Relaxed crystal structures

GeVO2 (R-3m), relaxed in r2SCAN:
{"group": "R-3m", "cell": {"a": 2.924, "c": 19.268}, "sites": [["Ge", "3a", 0, 0, 0], ["V", "3b", 0, 0, 0.5], ["O", "6c", 0, 0, 0.1108]]}

V5Ge (P-3c1), relaxed in r2SCAN:
{"group": "P-3c1", "cell": {"a": 6.714, "c": 8.164}, "sites": [["V", "2b", 0, 0, 0], ["Ge", "4d", "1/3", "2/3", 0.1654], ["V", "6f", 0.2476, 0, 0.25], ["V", "12g", 0.9183, 0.3324, 0.5849]]}

V12MnGe3 (Pmmm), relaxed in r2SCAN:
{"group": "Pmmm", "cell": {"a": 4.724, "b": 4.716, "c": 9.444}, "sites": [["V", "2m", 0, 0.2552, 0], ["V", "2n", 0, 0.2483, 0.5], ["V", "2s", 0.5, 0, 0.1183], ["V", "2s", 0.5, 0, 0.3709], ["V", "4x", 0.2567, 0.5, 0.246], ["Mn", "1f", 0.5, 0.5, 0], ["Ge", "1h", 0.5, 0.5, 0.5], ["Ge", "2q", 0, 0, 0.2506]]}

GdV6Ge6 (P6/mmm), relaxed in r2SCAN:
{"group": "P6/mmm", "cell": {"a": 5.234, "c": 8.434}, "sites": [["Gd", "1a", 0, 0, 0], ["V", "6i", 0.5, 0, 0.2519], ["Ge", "2c", "1/3", "2/3", 0], ["Ge", "2d", "1/3", "2/3", 0.5], ["Ge", "2e", 0, 0, 0.3418]]}

V12IrGe3 (Pmmm), relaxed in r2SCAN:
{"group": "Pmmm", "cell": {"a": 4.739, "b": 4.736, "c": 9.486}, "sites": [["V", "2m", 0, 0.2517, 0], ["V", "2n", 0, 0.2474, 0.5], ["V", "2s", 0.5, 0, 0.1193], ["V", "2s", 0.5, 0, 0.37], ["V", "4x", 0.2517, 0.5, 0.2498], ["Ir", "1f", 0.5, 0.5, 0], ["Ge", "1h", 0.5, 0.5, 0.5], ["Ge", "2q", 0, 0, 0.2516]]}
